Relaxed structures: Ag(001) on PbF2(110) (fluorite structure)

The metal film is strained to fit the substrate, and the learned potential PET-MAD placed it. DFT then relaxed the substrate's upper half and the film's two nearest planes, with the rest of the film rigid.

The interface (24 Ag, 16 F and 8 Pb atoms), relaxed in r2SCAN+rVV10:
48
Lattice="0 5.8907 0 -8.3307 0 0 0 0 26.049" pbc="T T F"
F -6.249 4.521 5.549
F -2.083 4.521 5.549
Pb -8.324 5.89 5.5
Pb -4.159 5.89 5.5
F -6.249 1.367 5.55
F -2.083 1.367 5.55
F -4.165 1.473 7.384
F 0 1.473 7.384
Pb -6.248 2.945 7.384
Pb -2.083 2.945 7.384
F -4.165 4.418 7.384
F 0 4.418 7.384
Pb -4.17 0.012 9.738
Pb -0.004 0.011 9.723
F -6.248 1.5 9.707
F -2.092 1.481 9.68
F -6.25 4.409 9.707
F -2.09 4.423 9.674
F -4.164 1.538 11.612
F -0.011 1.544 11.582
Pb -6.261 2.959 11.598
Pb -2.083 2.961 11.57
F -4.154 4.407 11.635
F -0.021 4.405 11.612
Ag -3.603 1.549 14.266
Ag -0.81 1.554 14.289
Ag -3.602 4.524 14.253
Ag -0.808 4.529 14.272
Ag -6.374 1.551 14.386
Ag -6.372 4.525 14.374
Ag -2.21 0.094 16.329
Ag -2.21 3.047 16.318
Ag -7.773 0.091 16.375
Ag -4.969 0.09 16.368
Ag -7.774 3.042 16.363
Ag -4.967 3.04 16.356
Ag -6.37 1.569 18.431
Ag -3.593 1.569 18.431
Ag -0.816 1.569 18.431
Ag -6.37 4.514 18.431
Ag -3.593 4.514 18.431
Ag -0.816 4.514 18.431
Ag -7.759 0.096 20.469
Ag -4.982 0.096 20.469
Ag -2.205 0.096 20.469
Ag -7.759 3.041 20.469
Ag -4.982 3.041 20.469
Ag -2.205 3.041 20.469

The substrate's slab alone (16 F and 8 Pb atoms), relaxed in r2SCAN+rVV10:
24
Lattice="0 5.8907 0 -8.3307 0 0 0 0 26.049" pbc="T T F"
F -6.249 4.521 5.549
F -2.083 4.521 5.549
Pb -8.324 5.89 5.5
Pb -4.159 5.89 5.5
F -6.249 1.367 5.55
F -2.083 1.367 5.55
F -4.165 1.473 7.384
F 0 1.473 7.384
Pb -6.248 2.945 7.384
Pb -2.083 2.945 7.384
F -4.165 4.418 7.384
F 0 4.418 7.384
Pb -4.165 0.001 9.682
Pb 0.001 0.001 9.682
F -6.247 1.528 9.676
F -2.082 1.528 9.676
F -6.247 4.365 9.675
F -2.081 4.365 9.675
F -8.329 1.55 11.473
F -4.164 1.55 11.473
Pb -6.246 2.946 11.528
Pb -2.081 2.946 11.528
F -8.329 4.342 11.472
F -4.163 4.342 11.472

The strained film alone (24 Ag atoms), relaxed in r2SCAN+rVV10:
24
Lattice="0 5.8907 0 -8.3307 0 0 0 0 26.049" pbc="T T F"
Ag -6.402 1.731 13.456
Ag -3.625 1.731 13.456
Ag -0.848 1.731 13.456
Ag -6.402 4.676 13.456
Ag -3.625 4.676 13.456
Ag -0.848 4.676 13.456
Ag -7.79 0.257 15.507
Ag -5.013 0.257 15.507
Ag -2.236 0.257 15.507
Ag -7.79 3.202 15.507
Ag -5.013 3.202 15.507
Ag -2.236 3.202 15.507
Ag -6.401 1.73 17.605
Ag -3.624 1.73 17.605
Ag -0.847 1.73 17.605
Ag -6.401 4.675 17.605
Ag -3.624 4.675 17.605
Ag -0.847 4.675 17.605
Ag -7.79 0.257 19.643
Ag -5.013 0.257 19.643
Ag -2.236 0.257 19.643
Ag -7.79 3.202 19.643
Ag -5.013 3.202 19.643
Ag -2.236 3.202 19.643
